Relaxed point defects in MoS4B2 (P-6)

Each is one defect in a periodic cell, named by the atoms that it adds and removes. Nearby atoms may have rearranged, and its site needn't be the most stable one. Unless it was free, the lattice is the bulk crystal's, which may come from another functional.

One interstitial B atom (B43Mo21S84, charge -1), loosely relaxed in r2SCAN+rVV10:
148
Lattice="0 0 13.6068 12.2856 7.0931 0 0 14.1862 0" pbc="T T T"
Mo 10.497 16.214 -0.001
S 0.554 1.684 1.579
S 2.886 3.71 1.568
S 8.157 4.732 1.577
S 5.231 5.741 1.575
S 2.315 6.758 1.579
S 10.502 6.76 1.577
S 7.579 7.768 1.569
S 4.652 8.779 1.576
S 1.725 9.802 1.574
S 9.912 9.805 1.574
S 6.977 10.807 1.564
S 4.066 11.821 1.58
S 12.256 11.821 1.58
S 1.139 12.836 1.581
S 9.325 12.833 1.581
S 6.406 13.848 1.576
S 3.488 14.855 1.57
S 11.674 14.859 1.575
S 8.743 15.871 1.58
S 5.818 16.891 1.569
S 11.08 17.901 1.575
S 7.692 11.006 4.969
S 0.609 3.036 5.097
S 3.571 4.023 5.089
S 6.512 5.097 5.079
S 1.205 6.054 5.09
S 9.405 6.096 5.095
S 4.141 7.045 5.088
S 7.054 8.074 5.094
S 1.797 9.078 5.1
S 10.019 9.102 5.091
S 4.711 10.056 5.081
S 2.385 12.114 5.117
S 10.543 12.176 5.089
S 5.236 13.073 5.086
S 2.818 15.17 5.063
S 11.144 15.198 5.119
S 8.953 17.341 5.061
S 11.792 18.239 5.107
S 12.275 21.239 5.091
S 8.194 14.289 5.163
S 6.051 16.318 5.224
B 2.361 2.684 5.927
B 5.36 3.793 5.913
B 0.006 4.722 5.919
B 2.967 5.704 5.92
B 5.913 6.746 5.927
B 0.621 7.742 5.928
B 8.823 7.779 5.914
B 3.561 8.723 5.919
B 11.731 8.75 5.929
B 6.518 9.792 5.872
B 1.233 10.782 5.935
B 9.35 10.792 5.874
B 4.152 11.717 5.949
B 1.709 13.811 5.934
B 7.875 16.042 5.916
B 10.636 16.923 5.938
B 8.269 18.955 5.93
B 11.139 19.918 5.936
B 9.943 13.852 5.957
B 4.211 14.346 5.999
B 6.673 13.712 6.278
B 5.701 15.155 6.666
B 2.369 2.681 7.644
B 5.36 3.771 7.631
B 0.022 4.718 7.644
B 2.972 5.699 7.648
B 8.817 7.786 7.639
B 3.556 8.721 7.645
B 6.473 9.808 7.6
B 9.375 10.83 7.601
B 4.255 14.345 7.573
B 5.904 6.756 7.654
B 0.633 7.743 7.653
B 11.725 8.771 7.655
B 1.223 10.78 7.658
B 4.123 11.72 7.68
B 1.707 13.82 7.668
B 9.981 13.853 7.681
B 7.85 16.001 7.663
B 10.63 16.919 7.666
B 8.263 18.949 7.658
B 11.136 19.923 7.662
B 6.98 12.983 7.753
S 6.025 16.226 8.257
S 7.62 11.21 8.41
S 0.617 3.036 8.483
S 3.582 4.014 8.476
S 6.508 5.083 8.502
S 1.211 6.048 8.484
S 9.395 6.105 8.492
S 4.138 7.047 8.488
S 7.068 8.132 8.467
S 1.807 9.077 8.483
S 9.965 9.144 8.469
S 4.72 10.048 8.485
S 2.358 12.112 8.497
S 10.561 12.153 8.48
S 2.851 15.17 8.519
S 11.179 15.203 8.491
S 8.928 17.315 8.536
S 11.781 18.241 8.496
S 12.262 21.259 8.515
S 5.185 13.072 8.631
S 8.28 14.278 8.578
S 0.552 1.684 12.018
S 2.884 3.711 12.022
S 8.159 4.732 12.018
S 5.231 5.742 12.017
S 2.312 6.759 12.017
S 10.503 6.758 12.022
S 7.582 7.765 12.023
S 4.648 8.779 12.017
S 1.723 9.801 12.026
S 9.914 9.804 12.025
S 6.984 10.806 12.015
S 4.06 11.817 12.013
S 12.254 11.822 12.02
S 1.136 12.835 12.017
S 9.329 12.833 12.02
S 6.411 13.85 12.013
S 3.486 14.855 12.021
S 11.672 14.859 12.03
S 8.746 15.872 12.022
S 5.82 16.891 12.016
S 11.079 17.899 12.026
Mo 2.31 2.016 13.6
Mo 4.644 4.056 13.599
Mo 1.725 5.074 13.602
Mo 6.986 6.08 13.601
Mo 4.067 7.095 13.601
Mo 12.258 7.091 13.602
Mo 1.142 8.107 13.604
Mo 9.334 8.114 13.602
Mo 6.406 9.117 13.597
Mo 3.482 10.136 13.602
Mo 11.675 10.134 13.603
Mo 0.553 11.148 13.603
Mo 8.738 11.146 13.602
Mo 5.813 12.163 13.594
Mo 2.895 13.167 13.6
Mo 11.086 13.17 13.605
Mo 8.164 14.183 13.602
Mo 5.241 15.197 13.597
Mo 7.583 17.23 13.601
Mo 9.911 19.256 13.603

One interstitial B atom (B43Mo21S84, charge -3), loosely relaxed in r2SCAN+rVV10:
148
Lattice="0 0 13.6068 12.2856 7.0931 0 0 14.1862 0" pbc="T T T"
Mo 2.179 2.005 0.012
Mo 1.592 5.057 0.016
Mo 3.936 7.073 0.009
Mo 12.119 7.083 0.016
Mo 1.018 8.083 0.016
Mo 9.192 8.094 0.01
Mo 6.276 9.103 0.013
Mo 3.35 10.121 0.013
Mo 11.539 10.131 0.02
Mo 0.422 11.131 0.013
Mo 8.603 11.137 0.019
Mo 5.689 12.149 0.017
Mo 2.749 13.15 0.015
Mo 10.946 13.162 0.017
Mo 8.053 14.234 0.004
S 0.423 1.676 1.601
S 2.784 3.689 1.58
S 5.111 5.72 1.581
S 2.19 6.736 1.6
S 10.351 6.729 1.583
S 7.444 7.721 1.578
S 4.52 8.757 1.591
S 1.583 9.786 1.588
S 9.777 9.781 1.595
S 6.85 10.796 1.599
S 3.933 11.81 1.595
S 12.124 11.814 1.606
S 0.99 12.819 1.603
S 9.189 12.844 1.596
S 6.279 13.852 1.587
S 3.37 14.85 1.577
S 11.517 14.867 1.575
S 10.931 17.888 1.58
S 8.035 4.742 1.811
S 5.626 16.874 1.847
B 7.44 17.187 1.823
S 8.646 15.81 1.894
S 0.702 3.063 5.112
S 3.632 4.074 5.114
S 6.553 5.084 5.106
S 1.283 6.096 5.117
S 9.476 6.097 5.117
S 4.21 7.112 5.109
S 7.135 8.129 5.121
S 1.874 9.134 5.123
S 10.066 9.135 5.121
S 4.798 10.155 5.113
S 7.727 11.166 5.119
S 2.457 12.179 5.115
S 10.647 12.179 5.113
S 5.379 13.186 5.116
S 0.116 14.206 5.112
S 8.304 14.201 5.116
S 3.039 15.223 5.122
S 11.23 15.223 5.124
S 5.974 16.224 5.125
S 8.898 17.249 5.115
S 11.825 18.261 5.117
B 5.964 6.769 5.949
B 2.458 2.727 5.952
B 5.382 3.729 5.951
B 0.112 4.746 5.954
B 3.041 5.763 5.953
B 0.699 7.784 5.957
B 8.891 7.783 5.953
B 3.629 8.798 5.953
B 11.82 8.801 5.953
B 6.55 9.819 5.954
B 1.288 10.828 5.955
B 9.48 10.827 5.955
B 4.21 11.84 5.955
B 7.133 12.852 5.958
B 1.867 13.866 5.954
B 10.055 13.867 5.953
B 4.795 14.879 5.953
B 7.733 15.891 5.956
B 10.646 16.911 5.957
B 8.303 18.934 5.953
B 11.234 19.949 5.955
B 2.458 2.727 7.676
B 5.383 3.73 7.674
B 0.112 4.746 7.678
B 3.041 5.763 7.677
B 5.964 6.77 7.674
B 0.7 7.784 7.679
B 8.89 7.783 7.676
B 3.629 8.798 7.678
B 11.82 8.801 7.678
B 6.55 9.819 7.676
B 1.288 10.828 7.679
B 9.48 10.826 7.678
B 4.21 11.84 7.679
B 7.133 12.852 7.681
B 1.867 13.867 7.678
B 10.056 13.867 7.68
B 4.796 14.879 7.676
B 7.732 15.892 7.678
B 10.645 16.912 7.68
B 8.302 18.934 7.676
B 11.234 19.949 7.679
S 0.702 3.063 8.519
S 3.634 4.074 8.513
S 6.552 5.085 8.516
S 1.284 6.095 8.516
S 9.475 6.097 8.515
S 4.212 7.112 8.52
S 7.134 8.128 8.505
S 1.875 9.134 8.511
S 10.066 9.134 8.511
S 4.798 10.155 8.518
S 7.728 11.165 8.516
S 2.457 12.18 8.519
S 10.648 12.178 8.519
S 5.378 13.188 8.518
S 0.116 14.207 8.521
S 8.306 14.203 8.521
S 3.04 15.225 8.507
S 11.229 15.222 8.511
S 5.973 16.226 8.505
S 8.894 17.25 8.521
S 11.825 18.262 8.517
S 8.058 4.797 11.879
S 8.647 15.805 11.88
S 5.613 16.866 11.888
S 0.42 1.678 12.041
S 2.764 3.696 12.04
S 5.104 5.724 12.019
S 2.186 6.737 12.036
S 10.372 6.747 12.03
S 7.443 7.751 12.03
S 4.521 8.762 12.039
S 1.583 9.785 12.047
S 9.779 9.79 12.046
S 6.853 10.8 12.042
S 3.935 11.811 12.04
S 12.122 11.813 12.04
S 0.989 12.82 12.034
S 9.189 12.83 12.039
S 6.282 13.845 12.037
S 3.357 14.839 12.043
S 10.944 17.882 12.028
S 11.531 14.86 12.052
Mo 7.452 17.228 13.232
Mo 4.563 3.987 13.599
Mo 6.891 6.029 13.59
Mo 5.127 15.25 13.603
Mo 10.273 16.194 13.602
Mo 9.73 19.235 13.589

One interstitial B atom (B43Mo21S84, charge +2, atomic moments summing to 0.8 μB), loosely relaxed in r2SCAN+rVV10:
148
Lattice="0 0 13.6068 12.2856 7.0931 0 0 14.1862 0" pbc="T T T"
Mo 2.243 2.034 0.046
Mo 4.566 4.035 0.01
Mo 1.644 5.049 0.008
Mo 6.916 6.06 0.002
Mo 3.992 7.077 0.003
Mo 12.158 7.074 0.046
Mo 1.063 8.095 -0.001
Mo 9.263 8.099 0.009
Mo 6.326 9.109 0.003
Mo 3.406 10.127 0.009
Mo 8.665 11.136 0.001
Mo 5.736 12.152 0.01
Mo 2.834 13.131 0.045
Mo 8.084 14.171 -0.001
Mo 7.505 17.21 0
Mo 9.844 19.243 0.009
S 2.82 3.727 1.606
S 8.085 4.711 1.585
S 5.16 5.728 1.585
S 2.235 6.745 1.581
S 10.398 6.739 1.607
S 7.497 7.752 1.576
S 4.57 8.76 1.585
S 1.642 9.779 1.58
S 9.832 9.797 1.581
S 6.908 10.795 1.582
S 4.008 11.785 1.613
S 12.172 11.813 1.588
S 9.249 12.824 1.585
S 6.34 13.841 1.585
S 11.594 14.84 1.574
S 8.67 15.856 1.584
S 5.751 16.882 1.581
S 11.001 17.874 1.582
B 1.651 14.504 1.651
S 0.455 1.699 1.807
S 1.048 12.782 1.808
S 3.446 14.845 1.794
S 0.668 3.054 5.117
S 3.597 4.065 5.116
S 6.518 5.075 5.105
S 1.249 6.087 5.107
S 9.439 6.086 5.108
S 4.176 7.103 5.102
S 7.099 8.119 5.113
S 1.839 9.126 5.112
S 10.031 9.125 5.114
S 4.763 10.147 5.104
S 7.693 11.158 5.108
S 2.423 12.172 5.114
S 10.614 12.169 5.104
S 5.344 13.181 5.11
S 0.081 14.197 5.115
S 8.271 14.196 5.101
S 3.003 15.216 5.136
S 11.194 15.213 5.111
S 5.933 16.218 5.115
S 8.857 17.239 5.103
S 11.788 18.252 5.112
B 5.35 3.725 5.945
B 0.078 4.742 5.944
B 3.006 5.755 5.943
B 5.928 6.763 5.941
B 0.664 7.776 5.941
B 8.854 7.775 5.943
B 3.595 8.79 5.941
B 11.782 8.793 5.949
B 6.516 9.809 5.942
B 1.253 10.815 5.944
B 9.445 10.818 5.941
B 4.178 11.83 5.944
B 7.103 12.846 5.94
B 10.023 13.857 5.939
B 4.764 14.868 5.95
B 7.691 15.883 5.941
B 10.608 16.9 5.94
B 8.268 18.923 5.942
B 11.193 19.937 5.945
B 2.421 2.721 5.955
B 1.832 13.856 5.954
B 2.42 2.718 7.681
B 5.35 3.724 7.672
B 0.078 4.739 7.672
B 3.006 5.755 7.672
B 5.928 6.763 7.669
B 0.664 7.776 7.668
B 8.854 7.775 7.669
B 3.595 8.79 7.669
B 11.784 8.791 7.677
B 6.516 9.809 7.668
B 1.254 10.816 7.671
B 9.444 10.818 7.669
B 4.175 11.83 7.672
B 7.102 12.846 7.669
B 1.833 13.856 7.681
B 10.023 13.857 7.668
B 4.762 14.868 7.675
B 7.69 15.883 7.669
B 10.61 16.902 7.667
B 8.269 18.923 7.669
B 11.195 19.938 7.674
S 0.665 3.054 8.513
S 3.598 4.068 8.507
S 6.519 5.077 8.508
S 1.248 6.088 8.505
S 9.439 6.087 8.506
S 4.176 7.104 8.509
S 7.098 8.12 8.497
S 1.839 9.124 8.499
S 10.027 9.126 8.501
S 4.763 10.146 8.506
S 7.693 11.158 8.5
S 2.423 12.167 8.511
S 10.613 12.17 8.506
S 5.346 13.179 8.506
S 0.079 14.196 8.514
S 8.272 14.196 8.507
S 3.006 15.213 8.505
S 11.194 15.213 8.495
S 5.936 16.219 8.501
S 8.858 17.239 8.505
S 11.787 18.25 8.501
S 2.807 3.686 12.042
S 8.09 4.715 12.027
S 5.155 5.721 12.028
S 2.236 6.738 12.029
S 10.44 6.748 12.042
S 7.506 7.752 12.037
S 4.567 8.767 12.027
S 1.64 9.795 12.031
S 9.847 9.792 12.033
S 6.901 10.799 12.03
S 3.981 11.817 12.036
S 12.175 11.794 12.024
S 9.248 12.82 12.02
S 6.322 13.847 12.026
S 11.597 14.84 12.029
S 8.667 15.857 12.019
S 5.738 16.87 12.033
S 11.014 17.887 12.029
S 0.489 1.658 12.068
S 1.068 12.837 12.065
S 3.387 14.838 12.074
Mo 11.597 10.122 13.605
Mo 0.473 11.131 13.604
Mo 11.005 13.153 13.605
Mo 5.163 15.188 13.605
Mo 10.42 16.195 13.605

One interstitial B atom (B43Mo21S84, charge -2, atomic moments summing to 0.8 μB), loosely relaxed in r2SCAN+rVV10:
148
Lattice="0 0 13.6068 12.2856 7.0931 0 0 14.1862 0" pbc="T T T"
Mo 2.178 2.004 0.008
Mo 1.593 5.055 0.017
Mo 3.924 7.086 0.009
Mo 12.125 7.082 0.009
Mo 1.012 8.1 0.015
Mo 9.204 8.098 0.006
Mo 6.272 9.104 0.013
Mo 3.354 10.129 0.011
Mo 11.542 10.118 0.017
Mo 0.417 11.138 0.01
Mo 8.597 11.134 0.018
Mo 5.687 12.15 0.012
Mo 2.751 13.158 0.008
Mo 10.945 13.157 0.021
Mo 8.049 14.243 0.017
Mo 10.28 16.196 0.009
S 0.422 1.674 1.597
S 2.772 3.689 1.584
S 5.098 5.73 1.581
S 2.182 6.744 1.597
S 10.357 6.732 1.579
S 7.447 7.728 1.573
S 4.514 8.767 1.592
S 1.585 9.797 1.583
S 9.774 9.785 1.591
S 6.845 10.796 1.595
S 3.933 11.819 1.592
S 12.121 11.81 1.599
S 0.993 12.821 1.597
S 9.186 12.839 1.594
S 6.273 13.85 1.587
S 3.365 14.849 1.572
S 11.52 14.86 1.575
S 10.932 17.894 1.583
S 8.032 4.723 1.762
S 5.656 16.878 1.785
B 7.476 17.151 1.842
S 8.675 15.784 1.939
S 0.703 3.061 5.112
S 3.633 4.074 5.114
S 6.554 5.084 5.109
S 1.284 6.095 5.117
S 9.478 6.095 5.117
S 4.211 7.112 5.109
S 7.136 8.128 5.121
S 1.875 9.134 5.122
S 10.067 9.134 5.121
S 4.799 10.154 5.113
S 7.728 11.166 5.119
S 2.459 12.178 5.114
S 10.648 12.178 5.113
S 5.38 13.186 5.116
S 0.117 14.205 5.111
S 8.305 14.199 5.119
S 3.041 15.221 5.122
S 11.232 15.222 5.125
S 5.974 16.223 5.124
S 8.899 17.249 5.119
S 11.825 18.259 5.117
B 5.386 3.73 5.95
B 5.964 6.771 5.949
B 2.457 2.725 5.951
B 0.113 4.745 5.953
B 3.042 5.761 5.951
B 0.7 7.784 5.956
B 8.892 7.783 5.953
B 3.631 8.798 5.952
B 11.822 8.799 5.952
B 6.552 9.817 5.953
B 1.29 10.827 5.954
B 9.481 10.826 5.954
B 4.211 11.839 5.954
B 7.135 12.851 5.959
B 1.869 13.866 5.952
B 10.059 13.866 5.954
B 4.797 14.875 5.953
B 7.732 15.89 5.955
B 10.649 16.911 5.958
B 8.305 18.933 5.954
B 11.234 19.947 5.953
B 2.457 2.725 7.675
B 5.386 3.73 7.674
B 0.114 4.745 7.677
B 3.042 5.761 7.677
B 5.964 6.77 7.674
B 0.701 7.783 7.679
B 8.892 7.783 7.676
B 3.631 8.798 7.677
B 11.822 8.799 7.677
B 6.552 9.817 7.677
B 1.29 10.827 7.679
B 9.481 10.825 7.679
B 4.211 11.839 7.678
B 7.135 12.851 7.682
B 1.869 13.866 7.677
B 10.059 13.866 7.681
B 4.798 14.876 7.677
B 7.731 15.891 7.679
B 10.648 16.911 7.681
B 8.304 18.933 7.677
B 11.234 19.947 7.679
S 0.704 3.061 8.517
S 3.634 4.073 8.512
S 6.552 5.085 8.515
S 1.285 6.094 8.515
S 9.476 6.096 8.514
S 4.212 7.111 8.517
S 7.135 8.127 8.505
S 1.877 9.134 8.51
S 10.067 9.133 8.51
S 4.799 10.154 8.517
S 7.729 11.164 8.516
S 2.459 12.179 8.518
S 10.649 12.177 8.519
S 5.379 13.187 8.518
S 0.118 14.206 8.52
S 8.307 14.202 8.521
S 3.041 15.223 8.506
S 11.231 15.222 8.511
S 5.974 16.225 8.506
S 8.895 17.25 8.52
S 11.826 18.261 8.517
S 8.047 4.789 11.914
S 8.653 15.801 11.884
S 5.608 16.876 11.927
S 0.418 1.68 12.035
S 2.75 3.701 12.036
S 5.09 5.732 12.024
S 2.175 6.744 12.039
S 10.375 6.752 12.026
S 7.44 7.753 12.04
S 4.515 8.77 12.036
S 1.584 9.792 12.047
S 9.776 9.798 12.044
S 6.849 10.799 12.042
S 3.934 11.819 12.035
S 12.118 11.814 12.046
S 0.99 12.82 12.03
S 9.184 12.835 12.05
S 6.285 13.844 12.036
S 3.348 14.839 12.037
S 10.94 17.879 12.031
S 11.524 14.857 12.061
Mo 7.463 17.204 13.266
Mo 4.528 4.033 13.599
Mo 6.852 6.043 13.592
Mo 5.116 15.221 13.594
Mo 9.751 19.242 13.586

One interstitial S atom (B42Mo21S85, charge +2), loosely relaxed in r2SCAN+rVV10:
148
Lattice="0 0 13.6068 12.2856 7.0931 0 0 14.1862 0" pbc="T T T"
Mo 1.997 1.953 0.012
Mo 4.793 4.384 0.014
Mo 1.72 5.119 0.008
Mo 7.041 6.12 0.004
Mo 4.11 7.148 0.005
Mo 12.231 7.076 0.004
Mo 1.177 8.123 0.003
Mo 9.365 8.11 0.001
Mo 6.44 9.111 0
Mo 3.508 10.145 0.002
Mo 11.653 10.126 0.003
Mo 0.566 11.141 0.003
Mo 8.768 11.145 -0.001
Mo 5.879 12.119 0.002
Mo 2.897 13.112 0.007
Mo 11.129 13.166 0.002
Mo 8.231 14.145 0.003
Mo 5.5 14.936 0.011
Mo 10.544 16.197 0.003
Mo 7.671 17.229 0.008
Mo 9.936 19.241 0.003
S 4.095 16.548 0.08
S 2.864 3.782 1.611
S 8.201 4.736 1.596
S 10.498 6.732 1.594
S 2.343 6.79 1.592
S 7.635 7.789 1.589
S 4.68 8.819 1.594
S 1.75 9.81 1.586
S 9.913 9.808 1.588
S 7.025 10.772 1.588
S 4.1 11.808 1.594
S 12.274 11.823 1.593
S 1.139 12.819 1.592
S 9.394 12.815 1.592
S 3.486 14.77 1.61
S 11.717 14.856 1.586
S 8.806 15.853 1.591
S 5.944 16.91 1.612
S 11.105 17.886 1.587
S 0.423 1.652 1.676
S 5.316 5.9 1.677
S 6.549 13.724 1.675
S 0.001 -0.001 5.106
S 0.587 3.043 5.109
S 3.515 4.056 5.116
S 6.439 5.064 5.11
S 1.169 6.078 5.106
S 9.358 6.077 5.106
S 4.095 7.094 5.106
S 7.016 8.109 5.113
S 1.756 9.115 5.113
S 9.947 9.114 5.113
S 4.681 10.137 5.106
S 7.611 11.149 5.113
S 2.343 12.159 5.106
S 10.535 12.158 5.106
S 5.263 13.172 5.11
S 8.193 14.187 5.106
S 2.922 15.202 5.116
S 11.113 15.202 5.112
S 5.852 16.208 5.117
S 8.776 17.229 5.106
S 11.706 18.242 5.113
B 2.338 2.705 5.945
B 5.269 3.714 5.945
B 0 4.73 5.943
B 2.923 5.746 5.944
B 5.847 6.754 5.943
B 0.582 7.766 5.943
B 8.772 7.765 5.943
B 3.511 8.782 5.943
B 11.702 8.779 5.943
B 6.433 9.799 5.943
B 1.173 10.807 5.943
B 9.365 10.807 5.943
B 4.093 11.821 5.944
B 7.021 12.837 5.943
B 1.751 13.844 5.943
B 9.945 13.846 5.942
B 4.678 14.858 5.945
B 7.61 15.873 5.944
B 10.529 16.891 5.943
B 8.191 18.913 5.944
B 11.114 19.929 5.942
B 2.338 2.705 7.673
B 5.268 3.714 7.673
B 0 4.729 7.67
B 2.923 5.746 7.672
B 5.847 6.754 7.671
B 0.582 7.766 7.67
B 8.772 7.765 7.669
B 3.511 8.782 7.671
B 11.702 8.779 7.67
B 6.433 9.799 7.669
B 1.173 10.807 7.67
B 9.364 10.807 7.669
B 4.093 11.821 7.67
B 7.021 12.837 7.67
B 1.752 13.844 7.672
B 9.945 13.846 7.67
B 4.677 14.858 7.673
B 7.61 15.873 7.672
B 10.529 16.891 7.67
B 8.191 18.913 7.67
B 11.114 19.929 7.67
S 0 -0.001 8.508
S 0.586 3.043 8.505
S 3.514 4.056 8.502
S 6.439 5.066 8.505
S 1.168 6.079 8.508
S 9.358 6.078 8.507
S 4.095 7.095 8.508
S 7.016 8.11 8.499
S 1.756 9.115 8.5
S 9.946 9.114 8.499
S 4.681 10.137 8.507
S 7.611 11.149 8.499
S 2.343 12.158 8.508
S 10.535 12.158 8.507
S 5.264 13.171 8.505
S 8.193 14.186 8.508
S 2.921 15.201 8.502
S 11.112 15.202 8.5
S 5.852 16.208 8.502
S 8.776 17.229 8.508
S 11.706 18.242 8.5
S 0.438 1.654 11.942
S 5.311 5.885 11.944
S 6.538 13.736 11.94
S 2.874 3.77 12.039
S 8.197 4.732 12.022
S 10.5 6.731 12.017
S 2.344 6.784 12.026
S 7.633 7.785 12.019
S 4.678 8.817 12.016
S 1.75 9.81 12.026
S 9.917 9.807 12.019
S 7.023 10.774 12.018
S 4.097 11.813 12.021
S 12.281 11.822 12.023
S 1.143 12.821 12.025
S 9.394 12.818 12.015
S 3.49 14.787 12.038
S 11.719 14.856 12.025
S 8.801 15.857 12.024
S 5.926 16.906 12.039
S 11.105 17.887 12.025

One interstitial S atom (B42Mo21S85, charge -2), loosely relaxed in r2SCAN+rVV10:
148
Lattice="0 0 13.6068 12.2856 7.0931 0 0 14.1862 0" pbc="T T T"
S 0.623 1.689 1.496
S 2.941 3.695 1.471
S 0.032 4.726 1.495
S 5.255 5.707 1.497
S 2.341 6.726 1.49
S 10.547 6.748 1.522
S 7.607 7.746 1.529
S 4.673 8.767 1.522
S 1.758 9.8 1.506
S 9.964 9.8 1.528
S 7.007 10.816 1.529
S 4.082 11.843 1.494
S 1.194 12.844 1.489
S 9.359 12.846 1.522
S 6.417 13.873 1.497
S 3.519 14.872 1.465
S 11.709 14.854 1.506
S 8.758 15.885 1.489
S 5.839 16.884 1.464
S 11.111 17.895 1.506
S 8.18 18.886 1.492
S 4.097 2.368 3.203
S 0.584 3.04 5.16
S 3.492 4.098 5.2
S 6.434 5.068 5.16
S 1.173 6.082 5.182
S 9.359 6.075 5.159
S 4.086 7.09 5.178
S 7.012 8.11 5.159
S 1.753 9.114 5.173
S 9.947 9.114 5.159
S 4.675 10.138 5.157
S 7.609 11.154 5.158
S 2.337 12.164 5.182
S 10.535 12.163 5.158
S 5.264 13.176 5.159
S 0.006 14.181 5.18
S 8.191 14.198 5.178
S 2.895 15.165 5.198
S 11.109 15.206 5.173
S 5.895 16.208 5.2
S 8.774 17.224 5.183
S 11.707 18.244 5.173
B 2.336 2.702 6
B 5.262 3.717 5.999
B 0.001 4.726 6.001
B 8.184 4.729 6.001
B 5.843 6.752 5.999
B 0.577 7.762 6.006
B 8.77 7.766 5.988
B 3.513 8.779 6.002
B 11.705 8.78 6
B 6.431 9.801 5.987
B 1.177 10.808 6.006
B 9.363 10.808 5.987
B 4.094 11.827 5.999
B 7.017 12.844 5.999
B 9.937 13.847 6.002
B 4.678 14.862 6
B 10.526 16.898 6.006
B 11.113 19.935 6.003
B 2.914 5.763 6.062
B 1.738 13.831 6.061
B 7.626 15.875 6.061
B 2.336 2.704 7.724
B 5.266 3.717 7.723
B 8.186 4.732 7.725
B 5.845 6.755 7.725
B 0.576 7.764 7.73
B 8.77 7.767 7.712
B 3.514 8.781 7.728
B 11.701 8.781 7.726
B 6.432 9.8 7.711
B 1.176 10.806 7.73
B 9.361 10.808 7.711
B 4.096 11.824 7.724
B 12.283 11.819 7.725
B 7.018 12.839 7.725
B 9.939 13.845 7.729
B 4.676 14.86 7.723
B 10.527 16.897 7.73
B 11.111 19.934 7.729
B 2.916 5.764 7.767
B 1.737 13.832 7.767
B 7.626 15.872 7.767
S 7.017 8.114 8.544
S 9.94 9.116 8.544
S 7.61 11.147 8.543
S 0.582 3.045 8.562
S 3.516 4.057 8.564
S 6.438 5.069 8.562
S 1.15 6.081 8.585
S 9.352 6.083 8.558
S 4.103 7.107 8.587
S 12.269 7.096 8.588
S 1.754 9.11 8.556
S 4.685 10.14 8.557
S 2.35 12.145 8.584
S 10.531 12.154 8.557
S 5.263 13.171 8.561
S 8.196 14.174 8.587
S 2.919 15.206 8.564
S 11.106 15.207 8.556
S 5.848 16.207 8.563
S 8.784 17.245 8.585
S 11.71 18.246 8.556
S 0.563 1.68 11.928
S 2.919 3.71 11.896
S 8.205 4.753 11.924
S 5.275 5.765 11.927
S 2.355 6.78 11.925
S 4.114 11.794 11.925
S 12.26 11.815 11.925
S 1.141 12.828 11.924
S 6.455 13.826 11.928
S 3.52 14.851 11.896
S 8.799 15.846 11.924
S 5.856 16.896 11.896
S 10.528 6.768 11.962
S 7.617 7.773 11.98
S 4.699 8.776 11.964
S 1.76 9.805 11.962
S 9.936 9.797 11.981
S 7.024 10.793 11.981
S 9.353 12.819 11.963
S 11.714 14.85 11.963
S 11.107 17.893 11.961
Mo 2.348 2.022 13.477
Mo 4.679 4.048 13.478
Mo 1.751 5.068 13.459
Mo 7.023 6.07 13.532
Mo 4.097 7.085 13.529
Mo 1.18 8.107 13.531
Mo 3.52 10.127 13.535
Mo 11.707 10.131 13.533
Mo 0.579 11.148 13.531
Mo 5.847 12.159 13.533
Mo 2.925 13.158 13.459
Mo 11.115 13.162 13.535
Mo 0.003 14.186 13.528
Mo 8.188 14.182 13.529
Mo 5.267 15.201 13.477
Mo 10.533 16.201 13.531
Mo 7.619 17.223 13.457
Mo 9.945 19.256 13.533
Mo 9.363 8.104 13.561
Mo 6.439 9.114 13.561
Mo 8.774 11.144 13.561
